Relaxed crystal structures

FeCoAg2 (P4/mmm), relaxed in r2SCAN:
{"group": "P4/mmm", "cell": {"a": 2.9, "c": 13.856}, "sites": [["Fe", "2g", 0, 0, 0.1343], ["Co", "2h", 0.5, 0.5, 0.2199], ["Ag", "1c", 0.5, 0.5, 0], ["Ag", "1d", 0.5, 0.5, 0.5], ["Ag", "2g", 0, 0, 0.3522]]}

FeCoAg2 (P4mm), relaxed in r2SCAN:
{"group": "P4mm", "cell": {"a": 2.857, "c": 14.134}, "sites": [["Fe", "1a", 0, 0, 0], ["Co", "1b", 0.5, 0.5, 0.0942], ["Fe", "1a", 0, 0, 0.1995], ["Co", "1b", 0.5, 0.5, 0.2896], ["Ag", "1a", 0, 0, 0.4197], ["Ag", "1b", 0.5, 0.5, 0.5674], ["Ag", "1a", 0, 0, 0.716], ["Ag", "1b", 0.5, 0.5, 0.8646]]}

FeCoAg2 (P4mm), relaxed in r2SCAN:
{"group": "P4mm", "cell": {"a": 2.851, "c": 84.723}, "sites": [["Fe", "1a", 0, 0, 0], ["Co", "1b", 0.5, 0.5, 0.0165], ["Fe", "1a", 0, 0, 0.0333], ["Co", "1b", 0.5, 0.5, 0.05], ["Fe", "1a", 0, 0, 0.0666], ["Co", "1b", 0.5, 0.5, 0.0833], ["Fe", "1a", 0, 0, 0.1], ["Co", "1b", 0.5, 0.5, 0.1167], ["Fe", "1a", 0, 0, 0.1334], ["Co", "1b", 0.5, 0.5, 0.1501], ["Fe", "1a", 0, 0, 0.1667], ["Co", "1b", 0.5, 0.5, 0.1834], ["Fe", "1a", 0, 0, 0.2001], ["Co", "1b", 0.5, 0.5, 0.2168], ["Fe", "1a", 0, 0, 0.2334], ["Co", "1b", 0.5, 0.5, 0.2501], ["Fe", "1a", 0, 0, 0.2668], ["Co", "1b", 0.5, 0.5, 0.2835], ["Fe", "1a", 0, 0, 0.3002], ["Co", "1b", 0.5, 0.5, 0.3168], ["Fe", "1a", 0, 0, 0.3337], ["Co", "1b", 0.5, 0.5, 0.3499], ["Fe", "1a", 0, 0, 0.3672], ["Co", "1b", 0.5, 0.5, 0.3824], ["Ag", "1a", 0, 0, 0.4042], ["Ag", "1b", 0.5, 0.5, 0.429], ["Ag", "1a", 0, 0, 0.4539], ["Ag", "1b", 0.5, 0.5, 0.4788], ["Ag", "1a", 0, 0, 0.5037], ["Ag", "1b", 0.5, 0.5, 0.5287], ["Ag", "1a", 0, 0, 0.5536], ["Ag", "1b", 0.5, 0.5, 0.5785], ["Ag", "1a", 0, 0, 0.6034], ["Ag", "1b", 0.5, 0.5, 0.6283], ["Ag", "1a", 0, 0, 0.6533], ["Ag", "1b", 0.5, 0.5, 0.6782], ["Ag", "1a", 0, 0, 0.7031], ["Ag", "1b", 0.5, 0.5, 0.728], ["Ag", "1a", 0, 0, 0.7529], ["Ag", "1b", 0.5, 0.5, 0.7778], ["Ag", "1a", 0, 0, 0.8028], ["Ag", "1b", 0.5, 0.5, 0.8277], ["Ag", "1a", 0, 0, 0.8526], ["Ag", "1b", 0.5, 0.5, 0.8775], ["Ag", "1a", 0, 0, 0.9025], ["Ag", "1b", 0.5, 0.5, 0.9274], ["Ag", "1a", 0, 0, 0.9523], ["Ag", "1b", 0.5, 0.5, 0.9773]]}

FeCoAg2 (I4/mmm), relaxed in r2SCAN:
{"group": "I4/mmm", "cell": {"a": 3.793, "c": 8.134}, "sites": [["Fe", "2a", 0, 0, 0], ["Co", "2b", 0, 0, 0.5], ["Ag", "4d", 0, 0.5, 0.25]]}

FeCoAg2 (P4/nmm), relaxed in r2SCAN:
{"group": "P4/nmm", "origin": 2, "cell": {"a": 2.856, "c": 70.175}, "sites": [["Fe", "2c", 0.25, 0.25, 0.0106], ["Fe", "2c", 0.25, 0.25, 0.0506], ["Fe", "2c", 0.25, 0.25, 0.0909], ["Fe", "2c", 0.25, 0.25, 0.1312], ["Fe", "2c", 0.25, 0.25, 0.1716], ["Co", "2c", 0.25, 0.25, 0.8101], ["Co", "2c", 0.25, 0.25, 0.8493], ["Co", "2c", 0.25, 0.25, 0.8892], ["Co", "2c", 0.25, 0.25, 0.9293], ["Co", "2c", 0.25, 0.25, 0.9695], ["Ag", "2c", 0.25, 0.25, 0.2161], ["Ag", "2c", 0.25, 0.25, 0.2758], ["Ag", "2c", 0.25, 0.25, 0.3356], ["Ag", "2c", 0.25, 0.25, 0.3953], ["Ag", "2c", 0.25, 0.25, 0.4551], ["Ag", "2c", 0.25, 0.25, 0.5149], ["Ag", "2c", 0.25, 0.25, 0.5747], ["Ag", "2c", 0.25, 0.25, 0.6345], ["Ag", "2c", 0.25, 0.25, 0.6943], ["Ag", "2c", 0.25, 0.25, 0.7542]]}
